Relaxed structures from a DFT study of Sn on N's site at the intrinsic stacking fault on (111) in AlN (F-43m)

They can include metastable forms, forms that only their symmetry keeps from distorting, and reference structures, such as a clean host or a free molecule. Many lattices were held, and may come from another functional. Learned potentials proposed many of the starting structures, and made any amorphous part.

A periodic cell with the fault and a point defect at one site (132 Al, 131 N and 1 Sn atoms, charge -1), relaxed in r2SCAN:
264
Lattice="9.2651 -5.3492 0 0 10.6984 0 0 0 27.6933" pbc="T T T"
Al 7.721 -2.676 0.015
Al 0.003 -0.002 0.012
Al 3.09 -0.002 0.012
Al 6.178 -0.001 0.016
Al 1.546 2.672 0.012
Al 4.636 2.674 0.015
Al 7.724 2.673 0.016
Al 0.001 5.346 0.016
Al 3.091 5.346 0.016
Al 6.18 5.348 0.016
Al 1.546 8.02 0.015
Al 4.633 8.022 0.016
N 7.72 -2.675 1.903
N 0.002 -0.001 1.898
N 3.089 -0.001 1.897
N 6.177 0 1.903
N 1.546 2.672 1.898
N 4.637 2.674 1.903
N 7.724 2.673 1.903
N 0 5.345 1.903
N 3.091 5.346 1.903
N 6.179 5.349 1.903
N 1.545 8.019 1.903
N 4.632 8.022 1.903
Al 4.632 -0.892 2.524
Al 7.72 -0.892 2.53
Al 0 1.782 2.522
Al 3.091 1.782 2.522
Al 6.18 1.782 2.53
Al 1.546 4.454 2.524
Al 4.636 4.457 2.53
Al 7.724 4.457 2.524
Al 0.001 7.127 2.53
Al 3.09 7.128 2.53
Al 6.176 7.132 2.53
Al 1.546 9.804 2.522
N 6.173 -3.565 4.416
N 9.264 -3.567 4.405
N 4.628 -0.89 4.407
N 7.717 -0.891 4.416
N 3.091 1.783 4.405
N 6.182 1.784 4.416
N 1.545 4.45 4.407
N 4.639 4.459 4.416
N 7.727 4.459 4.407
N 0.001 7.125 4.416
N 3.089 7.125 4.416
N 1.545 9.803 4.405
Al 7.719 -4.457 5.035
Al 6.168 -1.779 5.043
Al 9.263 -1.784 5.035
Al 1.545 0.89 5.026
Al 4.636 0.892 5.036
Al 3.093 3.565 5.036
Al 6.187 3.57 5.043
Al 1.545 6.228 5.043
Al 0.002 8.91 5.035
Al 3.088 8.91 5.036
Al 7.722 0.89 5.056
Al 4.633 6.239 5.056
N 7.717 -4.453 6.916
N 6.157 -1.773 6.923
N 9.258 -1.784 6.916
N 1.545 0.89 6.904
N 4.637 0.896 6.916
N 7.722 0.89 6.945
N 3.097 3.565 6.916
N 6.197 3.576 6.923
N 1.545 6.216 6.923
N 4.633 6.239 6.945
N 0.004 8.907 6.916
N 3.085 8.907 6.916
Al 7.701 -2.664 7.534
Al 3.092 -0.003 7.529
Al 1.545 2.677 7.529
Al 4.654 2.685 7.534
Al 9.263 5.346 7.529
Al 1.545 7.998 7.534
Al 6.17 0.004 7.576
Al 7.73 2.676 7.576
Al -0.001 5.339 7.576
Al 3.09 5.339 7.576
Al 6.184 5.353 7.576
Al 4.625 8.026 7.576
N 7.679 -2.652 9.4
N 3.091 -0.002 9.403
N 1.545 2.675 9.402
N 4.676 2.698 9.4
N 1.545 7.973 9.4
N -0.001 10.696 9.402
N 6.164 0.008 9.465
N 9.264 -0.018 9.464
N 7.737 2.679 9.464
N 3.091 5.331 9.465
N 6.191 5.358 9.464
N 4.618 8.028 9.464
Al 9.222 -3.543 9.976
Al 3.133 1.807 9.976
Al 1.545 9.755 9.976
Al 6.17 -3.555 10.098
Al 4.616 -0.883 10.106
Al 7.707 -0.893 10.098
Al 6.185 1.795 10.098
Al 1.545 4.436 10.106
Al 4.648 4.456 10.098
Al 7.739 4.466 10.106
Al 0.008 7.118 10.098
Al 3.082 7.118 10.098
N 9.193 -3.525 11.814
N 3.163 1.824 11.814
N 1.545 9.721 11.814
N 6.167 -3.55 11.985
N 4.608 -0.878 12.004
N 7.702 -0.893 11.985
N 6.189 1.799 11.985
N 1.545 4.426 12.004
N 4.654 4.457 11.985
N 7.748 4.471 12.004
N 0.011 7.113 11.985
N 3.08 7.113 11.985
Al 1.545 0.89 12.176
Al 7.736 -4.432 12.626
Al 6.154 -1.771 12.635
Al 9.25 -1.81 12.626
Al 4.62 0.917 12.626
Al 7.722 0.89 12.617
Al 3.106 3.539 12.626
Al 6.202 3.578 12.635
Al 1.545 6.212 12.635
Al 4.634 6.239 12.617
Al 0.031 8.913 12.626
Al 3.059 8.913 12.626
N 6.127 -1.754 14.529
N 9.156 -1.674 14.52
Sn 1.545 0.891 14.491
N 4.785 0.931 14.52
N 7.722 0.891 14.496
N 9.226 3.415 14.52
N 6.23 3.595 14.529
N 3.2 3.676 14.52
N 1.546 6.18 14.529
N 4.634 6.24 14.496
N 7.571 6.28 14.52
N 3.13 8.764 14.52
Al 4.569 -0.855 15.137
Al 7.639 -0.832 15.142
Al 9.255 1.68 15.142
Al 6.272 1.824 15.142
Al 1.546 4.381 15.137
Al 4.717 4.517 15.142
Al 7.788 4.494 15.137
Al 3.101 7.029 15.142
Al 6.084 7.173 15.142
Al 8.928 -3.372 15.291
Al 3.427 1.977 15.291
Al 1.546 9.416 15.291
N 4.617 -0.882 17.046
N 7.698 -0.875 17.043
N 6.207 1.795 17.043
N 1.546 4.436 17.046
N 4.66 4.475 17.043
N 7.741 4.467 17.046
N -0.001 7.1 17.043
N 3.093 7.1 17.043
N 6.15 7.144 17.043
N 9.164 -3.507 17.152
N 3.193 1.841 17.152
N 1.546 9.687 17.152
Al 1.546 0.891 17.494
Al 6.164 -1.776 17.651
Al 9.246 -1.747 17.698
Al 4.677 0.891 17.698
Al 7.723 0.891 17.67
Al 9.246 3.529 17.698
Al 3.112 3.602 17.698
Al 6.193 3.573 17.651
Al 1.546 6.223 17.651
Al 4.635 6.24 17.67
Al 7.681 6.24 17.698
Al 3.111 8.878 17.698
N 1.546 0.891 19.496
N 6.183 -1.786 19.556
N 4.654 0.882 19.585
N 7.723 0.891 19.568
N 0 3.586 19.585
N 3.093 3.586 19.585
N 6.176 3.563 19.556
N 9.25 3.553 19.585
N 1.546 6.244 19.556
N 4.635 6.24 19.568
N 7.704 6.231 19.585
N 3.108 8.902 19.585
Al 4.646 -2.678 20.19
Al 7.726 -2.677 20.177
Al 0.012 0.005 20.152
Al 3.081 0.005 20.152
Al 6.187 -0.01 20.19
Al 1.547 2.662 20.152
Al 4.633 2.672 20.177
Al 7.712 2.671 20.19
Al 6.171 5.34 20.19
Al 0.006 5.359 20.19
Al 3.087 5.359 20.19
Al 1.546 8.025 20.177
N 4.64 -2.678 22.081
N 7.723 -2.676 22.074
N 0.005 0 22.06
N 3.088 0.001 22.06
N 6.183 -0.005 22.081
N 1.547 2.67 22.06
N 4.635 2.673 22.074
N 7.719 2.672 22.081
N 6.175 5.345 22.082
N 0.003 5.353 22.081
N 3.09 5.353 22.081
N 1.547 8.022 22.074
Al 6.182 -3.569 22.693
Al 1.547 -0.89 22.68
Al 4.631 -0.891 22.684
Al 7.726 -0.895 22.693
Al 0.005 1.78 22.68
Al 3.088 1.78 22.68
Al 6.176 1.78 22.693
Al 1.547 4.452 22.685
Al 4.632 4.455 22.693
Al 7.727 4.459 22.685
Al 0.002 7.134 22.693
Al 3.091 7.134 22.693
N 6.18 -3.568 24.584
N 1.546 -0.893 24.576
N 4.633 -0.892 24.579
N 7.723 -0.894 24.584
N 0.003 1.781 24.576
N 3.09 1.781 24.576
N 6.179 1.781 24.584
N 1.547 4.454 24.579
N 4.635 4.456 24.584
N 7.725 4.457 24.579
N 0.002 7.131 24.584
N 3.09 7.131 24.584
Al 7.725 -4.459 25.197
Al 3.089 -1.784 25.197
Al 6.177 -1.784 25.198
Al 1.547 0.89 25.193
Al 4.633 0.891 25.197
Al 7.723 0.89 25.2
Al 0.003 3.563 25.197
Al 3.091 3.563 25.197
Al 6.181 3.565 25.198
Al 1.547 6.237 25.198
Al 4.635 6.239 25.2
Al 0.004 8.915 25.197
N 7.723 -4.459 27.087
N 6.177 -1.784 27.088
N 1.546 0.89 27.083
N 4.634 0.891 27.087
N 7.723 0.889 27.089
N 0.001 3.563 27.087
N 3.091 3.563 27.087
N 6.181 3.565 27.088
N 1.546 6.237 27.088
N 4.635 6.239 27.089
N 0.003 8.913 27.087
N 3.089 8.913 27.087

A periodic cell with the fault and a point defect at one site (132 Al, 131 N and 1 Sn atoms, charge -1), relaxed in r2SCAN:
264
Lattice="9.2651 -5.3492 0 0 10.6984 0 0 0 27.6933" pbc="T T T"
Al 4.633 -2.673 0.012
Al 7.722 -2.675 0.013
Al 3.088 0.002 0.017
Al 6.178 0 0.011
Al 1.546 2.674 0.017
Al 4.631 2.674 0.017
Al 7.72 2.674 0.013
Al 0.001 5.35 0.013
Al 6.175 5.35 0.013
Al 9.263 5.349 0.011
Al 3.088 5.352 0.011
Al 1.543 8.026 0.013
N 4.632 -2.674 1.904
N 7.72 -2.675 1.904
N 3.088 0 1.907
N 6.177 -0.001 1.903
N 1.544 2.674 1.907
N 4.631 2.674 1.906
N 7.72 2.674 1.904
N 0 5.349 1.904
N 3.088 5.35 1.903
N 6.175 5.349 1.904
N 9.263 5.348 1.903
N 1.543 8.024 1.904
Al 6.176 -3.566 2.525
Al 1.543 -0.891 2.525
Al 4.632 -0.892 2.525
Al 7.721 -0.892 2.525
Al -0.001 1.782 2.525
Al 3.088 1.783 2.528
Al 6.176 1.782 2.525
Al 1.544 4.458 2.525
Al 4.631 4.458 2.525
Al 7.72 4.457 2.525
Al -0.001 7.132 2.525
Al 3.088 7.133 2.525
N 9.264 -3.567 4.414
N 4.631 -0.893 4.414
N 7.719 -0.893 4.414
N 3.087 1.782 4.416
N 6.175 1.782 4.413
N 9.264 1.782 4.414
N 1.543 4.456 4.414
N 4.631 4.456 4.413
N 7.72 4.457 4.414
N 3.087 7.131 4.414
N 6.175 7.131 4.414
N 1.543 9.806 4.413
Al 6.175 -1.784 5.039
Al 9.263 -1.784 5.04
Al 1.542 0.89 5.04
Al 4.631 0.89 5.04
Al 7.719 0.891 5.039
Al 3.087 3.565 5.04
Al 6.175 3.565 5.04
Al 1.543 6.239 5.039
Al 4.631 6.239 5.039
Al 7.72 6.24 5.039
Al -0.001 8.914 5.039
Al 3.087 8.914 5.04
N 7.722 -4.457 6.924
N 6.172 -1.784 6.924
N 9.262 -1.784 6.926
N 1.543 0.89 6.925
N 4.631 0.89 6.925
N 7.717 0.892 6.924
N 3.087 3.564 6.925
N 6.177 3.565 6.926
N 1.542 6.236 6.924
N 4.632 6.236 6.924
N 0.002 8.914 6.924
N 3.087 8.912 6.926
Al 7.716 -2.673 7.554
Al 3.087 -0.002 7.552
Al 6.175 -0.002 7.555
Al 9.259 0 7.554
Al 1.542 2.673 7.552
Al 4.631 2.673 7.552
Al 7.723 2.676 7.554
Al 3.087 5.347 7.555
Al 6.18 5.349 7.554
Al 9.264 5.347 7.555
Al 1.543 8.017 7.554
Al 4.631 8.017 7.554
N 7.71 -2.669 9.435
N 0 -0.001 9.438
N 3.087 -0.004 9.435
N 6.174 -0.001 9.438
N 9.253 0.003 9.435
N 1.541 2.673 9.435
N 4.633 2.673 9.435
N 7.729 2.68 9.435
N 3.087 5.345 9.438
N 6.187 5.352 9.435
N 1.544 8.01 9.435
N 4.63 8.01 9.435
Al 9.251 -3.56 10.057
Al 4.631 -0.909 10.057
Al 7.716 -0.891 10.083
Al 3.087 1.781 10.063
Al 6.188 1.789 10.057
Al 9.264 1.781 10.081
Al 1.529 4.463 10.057
Al 4.645 4.463 10.057
Al 7.723 4.458 10.083
Al 3.087 7.126 10.083
Al 6.176 7.13 10.081
Al 1.543 9.79 10.057
N 9.237 -3.554 11.926
N 4.634 -0.924 11.926
N 6.203 1.795 11.926
N 1.518 4.473 11.926
N 4.657 4.473 11.926
N 1.541 9.775 11.926
N 7.719 -0.893 11.97
N 3.088 1.781 11.962
N 9.264 1.781 11.965
N 7.72 4.456 11.97
N 3.088 7.13 11.97
N 6.176 7.13 11.965
Al 1.49 0.859 12.505
Al 4.685 0.859 12.505
Al 3.087 3.626 12.505
Al 3.088 -1.781 12.608
Al 6.179 -1.788 12.61
Al 7.724 0.889 12.61
Al 0.002 3.563 12.608
Al 6.172 3.562 12.608
Al 9.261 3.561 12.61
Al 1.542 6.243 12.61
Al 4.633 6.243 12.61
Al 7.716 6.238 12.61
N 1.463 0.844 14.331
N 4.713 0.844 14.332
N 3.088 3.659 14.332
N 3.088 -1.756 14.499
N 6.192 -1.789 14.486
N 7.732 0.88 14.486
N 0.024 3.551 14.499
N 6.152 3.551 14.499
N 9.25 3.56 14.486
N 7.709 6.229 14.486
N 1.547 6.255 14.486
N 4.629 6.255 14.486
Al 3.088 1.782 14.64
Al 6.177 -3.567 15.116
Al 1.526 -0.869 15.125
Al 4.65 -0.869 15.125
Al 7.741 -0.904 15.12
Al 0.011 1.755 15.125
Al 6.165 1.755 15.125
Al 7.701 4.445 15.12
Al 1.573 4.461 15.125
Al 4.603 4.46 15.125
Al 0 7.131 15.116
Al 3.088 7.154 15.12
N 6.177 -3.567 16.998
N 9.118 -3.615 17.015
N 4.748 -0.996 17.015
N 7.78 -0.926 17.009
N 6.324 1.734 17.016
Sn 3.089 1.782 16.982
N 7.662 4.423 17.008
N 1.512 4.609 17.015
N 4.665 4.609 17.015
N 0 7.132 16.998
N 3.088 7.2 17.008
N 1.428 9.703 17.015
Al 6.267 -1.837 17.632
Al 3.088 -1.7 17.615
Al 7.812 0.839 17.632
Al 0.072 3.524 17.615
Al 6.105 3.524 17.615
Al 9.174 3.512 17.632
Al 7.629 6.188 17.632
Al 1.543 6.345 17.632
Al 4.633 6.345 17.632
Al 1.217 0.702 17.811
Al 4.959 0.702 17.812
Al 3.088 3.943 17.812
N 3.089 -1.755 19.525
N 6.217 -1.795 19.543
N 7.752 0.863 19.543
N 0.024 3.553 19.525
N 6.153 3.552 19.525
N 9.225 3.554 19.543
N 7.691 6.212 19.543
N 1.554 6.282 19.543
N 4.623 6.282 19.543
N 1.451 0.838 19.691
N 4.726 0.838 19.691
N 3.089 3.674 19.692
Al 7.75 -2.698 20.152
Al 4.639 -2.638 20.152
Al 3.089 0.013 20.164
Al 6.251 -0.042 20.244
Al 1.555 2.669 20.164
Al 4.622 2.669 20.164
Al 7.693 2.651 20.152
Al 0.035 5.337 20.152
Al 6.142 5.337 20.152
Al 9.192 5.307 20.243
Al 3.089 5.434 20.243
Al 1.538 8.061 20.152
N 4.636 -2.657 22.056
N 7.735 -2.685 22.056
N 3.089 0.002 22.081
N 6.213 -0.02 22.12
N 1.546 2.675 22.081
N 4.632 2.675 22.081
N 7.708 2.664 22.056
N 0.017 5.344 22.056
N 6.161 5.344 22.056
N 9.229 5.329 22.119
N 3.089 5.391 22.12
N 1.541 8.042 22.056
Al 6.177 -3.565 22.665
Al 1.54 -0.882 22.689
Al 4.637 -0.882 22.689
Al 7.752 -0.909 22.697
Al 0.006 1.776 22.689
Al 3.089 1.784 22.689
Al 6.172 1.776 22.689
Al 7.69 4.441 22.697
Al 1.554 4.458 22.689
Al 4.623 4.458 22.689
Al 0 7.133 22.665
Al 3.089 7.168 22.697
N 6.177 -3.565 24.566
N 1.543 -0.89 24.586
N 4.635 -0.89 24.586
N 7.735 -0.898 24.588
N 0 1.782 24.586
N 3.089 1.784 24.588
N 6.177 1.782 24.586
N 1.546 4.46 24.586
N 4.631 4.46 24.586
N 7.708 4.451 24.588
N 0 7.133 24.566
N 3.089 7.149 24.588
Al 3.089 -1.773 25.203
Al 6.181 -1.784 25.191
Al 1.545 0.892 25.199
Al 4.633 0.892 25.199
Al 7.724 0.89 25.191
Al 0.008 3.562 25.203
Al 3.089 3.567 25.199
Al 6.169 3.562 25.203
Al 9.261 3.566 25.191
Al 1.545 6.245 25.192
Al 4.632 6.246 25.191
Al 7.718 6.239 25.192
N 3.088 -1.779 27.094
N 6.178 -1.784 27.086
N 1.544 0.892 27.092
N 4.633 0.892 27.092
N 7.723 0.891 27.086
N 0.003 3.565 27.094
N 3.088 3.567 27.092
N 6.174 3.565 27.094
N 9.263 3.565 27.086
N 1.544 6.244 27.086
N 4.633 6.244 27.086
N 7.719 6.241 27.086

A periodic cell with the fault and a point defect at one site (132 Al, 131 N and 1 Sn atoms, charge -1), relaxed in r2SCAN:
264
Lattice="9.2651 -5.3492 0 0 10.6984 0 0 0 27.6933" pbc="T T T"
Al 7.719 -2.673 0.007
Al 0.002 0.001 0.002
Al 3.088 -0.001 0
Al 6.175 0.001 0.002
Al 9.263 0.001 0.006
Al 1.543 2.675 0
Al 4.633 2.675 0
Al 7.723 2.676 0.007
Al 3.088 5.346 0.002
Al 6.179 5.35 0.006
Al 1.544 8.021 0.006
Al 4.632 8.021 0.006
N 7.717 -2.672 1.893
N 0.005 0.003 1.885
N 3.089 -0.002 1.885
N 6.172 0.003 1.885
N 9.261 0.002 1.892
N 1.543 2.676 1.885
N 4.634 2.676 1.885
N 7.725 2.677 1.893
N 3.089 5.344 1.885
N 6.181 5.351 1.892
N 1.545 8.019 1.892
N 4.632 8.019 1.892
Al 6.177 -3.566 2.53
Al 9.263 -3.564 2.514
Al 4.632 -0.894 2.514
Al 7.713 -0.887 2.518
Al 3.089 1.783 2.507
Al 6.179 1.785 2.514
Al 1.542 4.459 2.514
Al 4.635 4.459 2.514
Al 7.729 4.462 2.518
Al 0 7.132 2.53
Al 3.089 7.123 2.518
Al 1.545 9.804 2.514
N 6.177 -3.566 4.418
N 9.262 -3.561 4.395
N 4.63 -0.897 4.395
N 7.704 -0.881 4.399
N 3.089 1.783 4.387
N 6.181 1.788 4.395
N 1.538 4.458 4.395
N 4.639 4.458 4.395
N 7.739 4.468 4.399
N 0 7.132 4.418
N 3.089 7.112 4.399
N 1.547 9.801 4.395
Al 9.247 -1.772 5.013
Al 1.542 0.89 5.013
Al 4.636 0.89 5.013
Al 3.089 3.57 5.013
Al 6.196 3.577 5.013
Al 3.089 8.893 5.013
Al 7.726 -4.453 5.051
Al 6.171 -1.781 5.051
Al 7.716 0.896 5.051
Al 1.543 6.234 5.051
Al 4.635 6.234 5.051
Al 0.007 8.917 5.051
N 7.731 -4.45 6.938
N 6.166 -1.78 6.938
N 9.226 -1.761 6.881
N 1.543 0.89 6.89
N 4.635 0.89 6.89
N 7.713 0.899 6.938
N 3.089 3.568 6.89
N 6.218 3.589 6.881
N 1.542 6.228 6.938
N 4.636 6.228 6.938
N 0.012 8.918 6.938
N 3.089 8.869 6.88
Al 3.089 -0.052 7.466
Al 1.5 2.7 7.466
Al 4.678 2.7 7.466
Al 7.716 -2.666 7.575
Al 0.01 0.005 7.578
Al 6.168 0.005 7.578
Al 9.255 0 7.575
Al 7.727 2.683 7.575
Al 3.089 5.338 7.578
Al 6.189 5.349 7.575
Al 1.55 8.014 7.575
Al 4.628 8.014 7.575
N 3.089 -0.088 9.31
N 1.47 2.717 9.311
N 4.709 2.717 9.311
N 7.718 -2.669 9.462
N 0.005 0.001 9.47
N 6.174 0.001 9.471
N 9.258 -0.001 9.462
N 7.726 2.68 9.462
N 3.089 5.344 9.471
N 6.185 5.348 9.462
N 1.549 8.016 9.462
N 4.63 8.016 9.462
Al 3.089 1.782 9.654
Al 6.178 -3.567 10.092
Al 1.552 -0.883 10.106
Al 4.627 -0.883 10.106
Al 7.722 -0.893 10.11
Al 0.013 1.783 10.106
Al 6.166 1.783 10.106
Al 1.55 4.446 10.106
Al 4.629 4.446 10.106
Al 7.722 4.457 10.11
Al 0.001 7.131 10.092
Al 3.089 7.131 10.11
N 9.112 -3.579 12.01
N 4.72 -1.022 12.01
N 7.75 -0.91 12.013
Sn 3.089 1.781 11.962
N 6.332 1.77 12.01
N 7.694 4.44 12.013
N 1.478 4.595 12.01
N 4.701 4.594 12.01
N 0.001 7.13 11.98
N 6.178 7.13 11.98
N 3.089 7.162 12.013
N 1.459 9.676 12.01
Al 6.246 -1.847 12.636
Al 3.089 -1.744 12.645
Al 7.81 0.861 12.636
Al 0.036 3.544 12.645
Al 6.142 3.544 12.645
Al 9.197 3.502 12.636
Al 7.634 6.21 12.636
Al 1.526 6.329 12.636
Al 4.653 6.329 12.636
Al 1.204 0.693 12.756
Al 4.974 0.693 12.756
Al 3.089 3.957 12.756
N 3.089 -1.775 14.545
N 6.199 -1.803 14.535
N 7.747 0.879 14.535
N 9.245 3.547 14.535
N 0.01 3.559 14.545
N 6.169 3.559 14.545
N 7.696 6.228 14.535
N 1.541 6.265 14.535
N 4.638 6.265 14.535
N 1.443 0.83 14.63
N 4.735 0.83 14.63
N 3.089 3.681 14.63
Al 3.089 1.781 14.967
Al 7.729 -0.898 15.148
Al 7.715 4.451 15.148
Al 3.089 7.138 15.148
Al 9.226 -3.565 15.185
Al 4.65 -0.93 15.185
Al 6.217 1.784 15.185
Al 1.522 4.488 15.185
Al 4.656 4.488 15.185
Al 0.001 7.13 15.16
Al 6.177 7.13 15.16
Al 1.528 9.769 15.185
N 7.716 -0.891 17.041
N 3.089 1.78 16.957
N 7.727 4.458 17.041
N 0.001 7.13 17.047
N 3.089 7.123 17.041
N 6.177 7.13 17.047
N 9.246 -3.557 17.063
N 4.633 -0.917 17.063
N 6.198 1.792 17.063
N 1.525 4.467 17.063
N 4.653 4.467 17.063
N 1.545 9.781 17.063
Al 1.555 0.895 17.6
Al 4.623 0.895 17.6
Al 3.089 3.552 17.6
Al 6.18 -1.789 17.658
Al 9.256 -1.78 17.662
Al 7.725 0.888 17.658
Al 6.188 3.569 17.662
Al 9.263 3.561 17.658
Al 1.544 6.242 17.658
Al 4.635 6.242 17.658
Al 7.718 6.237 17.658
Al 3.089 8.901 17.662
N 1.548 0.891 19.518
N 4.63 0.891 19.518
N 3.089 3.56 19.518
N 6.179 -1.787 19.551
N 9.261 -1.783 19.554
N 7.724 0.889 19.552
N 6.182 3.567 19.554
N 9.264 3.562 19.552
N 1.544 6.241 19.552
N 4.634 6.241 19.552
N 7.719 6.238 19.552
N 3.089 8.908 19.554
Al 3.089 0.002 20.144
Al 1.548 2.671 20.144
Al 4.63 2.671 20.144
Al 7.721 -2.677 20.169
Al 0.007 0.002 20.152
Al 6.171 0.002 20.152
Al 7.722 2.672 20.169
Al 0.001 5.347 20.169
Al 3.089 5.339 20.152
Al 6.177 5.347 20.169
Al 1.544 8.022 20.169
Al 4.633 8.022 20.169
N 0.004 0 22.049
N 3.088 0 22.044
N 6.173 0.001 22.049
N 1.545 2.673 22.044
N 4.632 2.673 22.044
N 3.088 5.344 22.049
N 7.72 -2.676 22.061
N 7.722 2.673 22.061
N -0.001 5.348 22.061
N 6.178 5.348 22.061
N 1.544 8.021 22.06
N 4.633 8.021 22.06
Al 1.547 -0.892 22.669
Al 4.63 -0.892 22.669
Al 7.717 -0.891 22.673
Al 0.002 1.783 22.669
Al 3.088 1.782 22.663
Al 6.175 1.783 22.67
Al 1.544 4.454 22.669
Al 4.633 4.454 22.67
Al 7.725 4.458 22.673
Al 0 7.131 22.679
Al 3.089 7.127 22.673
Al 6.177 7.131 22.679
N 6.177 -3.567 24.568
N 1.546 -0.892 24.562
N 4.631 -0.892 24.562
N 7.718 -0.891 24.565
N 0.001 1.783 24.562
N 3.088 1.782 24.556
N 6.176 1.783 24.562
N 1.544 4.456 24.562
N 4.633 4.456 24.562
N 7.724 4.458 24.565
N 0 7.131 24.568
N 3.088 7.128 24.565
Al 7.722 -4.457 25.186
Al 6.175 -1.783 25.186
Al 9.263 -1.783 25.184
Al 1.545 0.892 25.181
Al 4.631 0.892 25.181
Al 7.719 0.892 25.186
Al 3.088 3.564 25.181
Al 6.178 3.566 25.184
Al 1.544 6.238 25.186
Al 4.633 6.238 25.186
Al 0.002 8.915 25.186
Al 3.088 8.913 25.184
N 7.722 -4.456 27.074
N 6.175 -1.783 27.074
N 9.263 -1.782 27.073
N 1.545 0.892 27.069
N 4.631 0.892 27.069
N 7.72 0.893 27.074
N 3.088 3.565 27.069
N 6.179 3.567 27.073
N 1.544 6.239 27.074
N 4.633 6.239 27.074
N 0.002 8.916 27.074
N 3.088 8.913 27.073
